Relaxed point defects in Hf3CoSi3 (Cmcm)

Each is one defect in a periodic cell, named by the atoms that it adds and removes. Nearby atoms may have rearranged, and its site needn't be the most stable one. Unless it was free, the lattice is the bulk crystal's, which may come from another functional.

One Hf vacancy (Co10Hf29Si30), relaxed in r2SCAN:
69
Lattice="0 -9.6691 0 -9.1993 4.8345 0 0 0 -12.3791" pbc="T T T"
Co -5.53 -4.851 -12.367
Co 0 -0.055 -12.361
Co -3.67 -0.016 -12.367
Si -7.386 -4.119 -11.253
Si -1.813 0.715 -11.253
Si 0 -4.241 -11.236
Si -3.689 -4.138 -11.241
Si -5.51 0.696 -11.241
Hf -3.705 -6.877 -11.122
Hf -5.494 -2.043 -11.122
Hf -1.835 -2.05 -11.137
Hf -7.364 2.785 -11.137
Si -1.766 -7.549 -9.338
Hf -5.523 -4.856 -9.282
Hf -1.852 -4.846 -9.276
Si -7.433 -2.714 -9.338
Si -3.676 -2.726 -9.279
Si 0 -2.747 -9.304
Hf -7.347 -0.012 -9.276
Hf -3.677 -0.021 -9.282
Hf 0 -0.026 -9.287
Si -5.523 2.109 -9.279
Hf -3.671 -6.883 -7.439
Hf 0 -6.889 -7.433
Hf -5.529 -2.049 -7.439
Hf -1.824 -2.041 -7.447
Hf -7.376 2.794 -7.447
Si 0 -4.154 -7.334
Si -7.345 -4.122 -7.34
Si -3.679 -4.132 -7.318
Si -5.52 0.703 -7.318
Si -1.855 0.713 -7.34
Co 0 -9.665 -6.219
Co -5.516 -4.832 -6.179
Co -1.841 -4.831 -6.182
Co -7.358 0.003 -6.182
Co -3.683 0.003 -6.179
Si -7.366 -5.527 -5.064
Si -3.678 -5.535 -5.052
Si 0 -5.531 -5.06
Si -5.521 -0.7 -5.052
Si -1.833 -0.692 -5.064
Hf 0 -2.792 -4.95
Hf -1.831 -7.619 -4.943
Hf -7.368 -2.784 -4.943
Hf -3.674 -2.786 -4.941
Hf -5.525 2.048 -4.941
Hf 0 -9.64 -3.095
Si -3.671 -6.938 -3.085
Si 0 -6.918 -3.071
Hf -5.526 -4.809 -3.086
Hf -1.829 -4.81 -3.088
Si -5.529 -2.104 -3.085
Si -1.833 -2.099 -3.097
Hf -7.37 0.024 -3.088
Hf -3.673 0.026 -3.086
Si -7.366 2.735 -3.097
Hf -1.816 -7.618 -1.223
Hf -7.383 -2.784 -1.223
Hf -3.681 -2.791 -1.244
Hf 0 -2.813 -1.238
Hf -5.518 2.044 -1.244
Si -7.364 -5.54 -1.136
Si -3.683 -5.534 -1.124
Si -5.516 -0.699 -1.124
Si -1.836 -0.705 -1.136
Si 0 -5.573 -1.038
Co -1.861 -4.751 -0.048
Co -7.339 0.084 -0.048

One Co vacancy (Co9Hf30Si30), relaxed in r2SCAN:
69
Lattice="0 -9.6691 0 -9.1993 4.8345 0 0 0 -12.3791" pbc="T T T"
Si -3.702 -4.15 -11.256
Si -7.459 -4.146 -11.254
Si 0 -4.121 -11.267
Si -5.497 0.684 -11.256
Si -1.741 0.688 -11.254
Hf -3.679 -6.896 -11.13
Hf 0 -6.859 -11.109
Hf -5.521 -2.061 -11.13
Hf -1.872 -2.063 -11.131
Hf -7.327 2.771 -11.131
Si -1.851 -7.566 -9.277
Hf -5.526 -4.853 -9.289
Hf -1.838 -4.855 -9.293
Si -7.348 -2.731 -9.277
Si -3.684 -2.734 -9.283
Si 0 -2.711 -9.295
Hf -7.362 -0.02 -9.293
Hf -3.673 -0.018 -9.289
Hf 0 -0.015 -9.265
Si -5.516 2.1 -9.283
Hf -3.686 -6.884 -7.424
Hf 0 -6.884 -7.439
Hf -1.843 -2.052 -7.429
Hf -5.513 -2.05 -7.424
Hf -7.357 2.782 -7.429
Si -7.359 -4.14 -7.32
Si -3.68 -4.144 -7.323
Si 0 -4.137 -7.323
Si -5.519 0.691 -7.323
Si -1.84 0.694 -7.32
Co -5.522 -4.835 -6.19
Co -1.84 -4.835 -6.19
Co -7.359 0 -6.19
Co -3.678 0 -6.19
Co 0 0 -6.19
Si -7.359 -5.529 -5.059
Si -3.68 -5.525 -5.056
Si 0 -5.532 -5.056
Si -5.519 -0.691 -5.056
Si -1.84 -0.694 -5.059
Hf -3.686 -2.785 -4.955
Hf -5.513 2.05 -4.955
Hf -1.843 -7.617 -4.95
Hf -7.357 -2.782 -4.95
Hf 0 -2.786 -4.94
Hf 0 -9.654 -3.114
Si 0 -6.958 -3.084
Si -3.684 -6.935 -3.096
Hf -5.526 -4.816 -3.091
Hf -1.838 -4.814 -3.086
Si -5.516 -2.1 -3.096
Si -1.851 -2.103 -3.103
Hf -7.362 0.02 -3.086
Hf -3.673 0.018 -3.091
Si -7.348 2.731 -3.103
Hf 0 -2.811 -1.27
Hf -1.872 -7.606 -1.249
Hf -7.327 -2.771 -1.249
Hf -3.679 -2.773 -1.249
Hf -5.521 2.061 -1.249
Si -7.459 -5.523 -1.125
Si -3.702 -5.519 -1.123
Si 0 -5.548 -1.112
Si -5.497 -0.684 -1.123
Si -1.741 -0.688 -1.125
Co -5.572 -4.835 0
Co -1.856 -4.835 0
Co -7.343 0 0
Co -3.627 0 0

One Si vacancy (Co10Hf30Si29), relaxed in r2SCAN:
69
Lattice="0 -9.6691 0 -9.1993 4.8345 0 0 0 -12.3791" pbc="T T T"
Co -5.519 -4.841 -12.373
Co -3.681 -0.006 -12.373
Co 0 -0.017 -12.364
Si -7.355 -4.125 -11.247
Si -3.669 -4.131 -11.246
Si 0 -4.11 -11.209
Si -5.53 0.704 -11.246
Si -1.844 0.709 -11.247
Hf -3.694 -6.874 -11.128
Hf 0 -6.874 -11.133
Hf -5.505 -2.039 -11.128
Hf -1.775 -2.033 -11.111
Hf -7.424 2.801 -11.111
Hf 0 -9.648 -9.284
Si -1.843 -7.55 -9.284
Hf -1.812 -4.871 -9.284
Hf -5.518 -4.844 -9.284
Si -7.356 -2.716 -9.284
Si -3.634 -2.726 -9.284
Hf -7.387 -0.037 -9.284
Hf -3.681 -0.01 -9.284
Si -5.565 2.108 -9.284
Hf -1.775 -2.033 -7.457
Hf -7.424 2.801 -7.457
Hf -3.694 -6.874 -7.44
Hf 0 -6.874 -7.436
Si 0 -4.11 -7.36
Hf -5.505 -2.039 -7.44
Si -7.355 -4.125 -7.322
Si -3.669 -4.131 -7.322
Si -5.53 0.704 -7.322
Si -1.844 0.709 -7.322
Co -5.519 -4.841 -6.195
Co -1.841 -4.836 -6.179
Co -7.358 -0.002 -6.179
Co -3.681 -0.006 -6.195
Co 0 -0.017 -6.205
Si -7.361 -5.527 -5.065
Si -3.682 -5.53 -5.059
Si 0 -5.523 -5.07
Si -5.518 -0.696 -5.059
Si -1.838 -0.693 -5.065
Hf -3.668 -2.783 -4.956
Hf -5.531 2.052 -4.956
Hf -1.838 -7.619 -4.947
Hf -7.361 -2.784 -4.947
Hf 0 -2.789 -4.949
Hf 0 -9.644 -3.095
Si -3.687 -6.939 -3.095
Si 0 -6.932 -3.095
Hf -5.519 -4.812 -3.095
Hf -1.841 -4.813 -3.095
Si -5.513 -2.105 -3.095
Si -1.838 -2.102 -3.095
Hf -7.358 0.022 -3.095
Hf -3.68 0.023 -3.095
Si -7.362 2.733 -3.095
Hf -1.838 -7.619 -1.243
Hf -7.361 -2.784 -1.243
Hf -3.668 -2.783 -1.234
Hf 0 -2.789 -1.24
Hf -5.531 2.052 -1.234
Si -7.361 -5.527 -1.125
Si -3.682 -5.53 -1.13
Si 0 -5.523 -1.12
Si -5.518 -0.696 -1.13
Si -1.838 -0.693 -1.125
Co -1.841 -4.836 -0.01
Co -7.358 -0.002 -0.01
